Relaxed structures: Ag(001) on Sn-ended Ti2SnC(0001) (211 MAX structure)

The metal film is strained to fit the substrate, and the learned potential PET-MAD placed it. DFT then relaxed the substrate's upper half and the film's two nearest planes, with the rest of the film rigid.

The substrate's slab alone (18 C, 18 Sn and 36 Ti atoms), relaxed in r2SCAN+rVV10:
72
Lattice="0 5.4666 0 -14.2025 -2.7333 0 0 0 31.2974" pbc="T T F"
Ti -11.046 -0.911 5.5
Ti -7.89 -0.911 5.5
Ti -4.734 -0.911 5.5
Ti -12.624 1.822 5.5
Ti -9.468 1.822 5.5
Ti -6.312 1.822 5.5
Ti -3.156 1.822 5.5
Ti 0 1.822 5.5
Ti -1.578 4.556 5.5
C -12.624 0 6.545
C -9.468 0 6.545
C -6.312 0 6.545
C -3.156 0 6.545
C 0 0 6.545
C -11.046 2.733 6.545
C -7.89 2.733 6.545
C -4.734 2.733 6.545
C -1.578 2.733 6.545
Ti -12.624 -1.822 7.696
Ti -9.468 -1.822 7.696
Ti -11.046 0.911 7.696
Ti -7.89 0.911 7.696
Ti -4.734 0.911 7.696
Ti -1.578 0.911 7.696
Ti -6.312 3.645 7.696
Ti -3.156 3.645 7.696
Ti 0 3.645 7.696
Sn -11.046 -0.911 10.012
Sn -7.89 -0.911 10.012
Sn -4.734 -0.911 10.012
Sn -12.624 1.822 10.012
Sn -9.468 1.822 10.012
Sn -6.312 1.822 10.012
Sn -3.156 1.822 10.012
Sn 0 1.822 10.012
Sn -1.578 4.556 10.012
Ti -12.624 -1.822 12.323
Ti -9.468 -1.822 12.323
Ti -11.046 0.911 12.323
Ti -7.89 0.911 12.323
Ti -4.734 0.911 12.323
Ti -1.578 0.911 12.323
Ti -6.312 3.644 12.323
Ti -3.156 3.644 12.323
Ti 0 3.644 12.323
C -12.625 0 13.44
C -9.469 0 13.44
C -6.312 0 13.44
C -3.156 0 13.44
C 0 0 13.44
C -11.047 2.733 13.44
C -7.891 2.733 13.44
C -4.734 2.733 13.44
C -1.578 2.733 13.44
Ti -11.046 -0.911 14.539
Ti -7.89 -0.911 14.539
Ti -4.734 -0.911 14.539
Ti -12.624 1.822 14.539
Ti -9.468 1.822 14.539
Ti -6.312 1.822 14.539
Ti -3.156 1.822 14.539
Ti 0 1.822 14.539
Ti -1.578 4.556 14.539
Sn -12.619 -1.819 17.037
Sn -9.463 -1.819 17.037
Sn -14.197 0.914 17.037
Sn -11.041 0.914 17.037
Sn -7.885 0.914 17.037
Sn -4.729 0.914 17.037
Sn -1.573 0.914 17.037
Sn -6.307 3.648 17.037
Sn -3.151 3.647 17.037

The strained film alone (40 Ag atoms), relaxed in r2SCAN+rVV10:
40
Lattice="0 5.4666 0 -14.2025 -2.7333 0 0 0 31.2974" pbc="T T F"
Ag -12.438 -0.59 18.751
Ag -9.597 -0.59 18.751
Ag -6.757 -0.59 18.751
Ag -3.916 -0.59 18.751
Ag -12.438 2.143 18.751
Ag -9.597 2.143 18.751
Ag -6.757 2.143 18.751
Ag -3.916 2.143 18.751
Ag -1.076 2.143 18.751
Ag -1.076 4.876 18.751
Ag -13.857 -1.958 20.881
Ag -11.016 -1.958 20.881
Ag -13.857 0.775 20.881
Ag -11.016 0.775 20.881
Ag -8.176 0.775 20.881
Ag -5.335 0.775 20.881
Ag -2.495 0.775 20.881
Ag -8.176 3.509 20.881
Ag -5.335 3.508 20.881
Ag -2.495 3.509 20.881
Ag -12.437 -0.591 23.053
Ag -9.596 -0.591 23.053
Ag -6.755 -0.591 23.053
Ag -3.915 -0.591 23.053
Ag -12.437 2.142 23.053
Ag -9.596 2.142 23.053
Ag -6.755 2.142 23.053
Ag -3.915 2.142 23.053
Ag -1.075 2.142 23.053
Ag -1.075 4.875 23.053
Ag -13.857 -1.958 25.091
Ag -11.016 -1.958 25.091
Ag -13.857 0.775 25.091
Ag -11.016 0.775 25.091
Ag -8.176 0.775 25.091
Ag -5.335 0.775 25.091
Ag -2.495 0.775 25.091
Ag -8.176 3.509 25.091
Ag -5.335 3.509 25.091
Ag -2.495 3.509 25.091
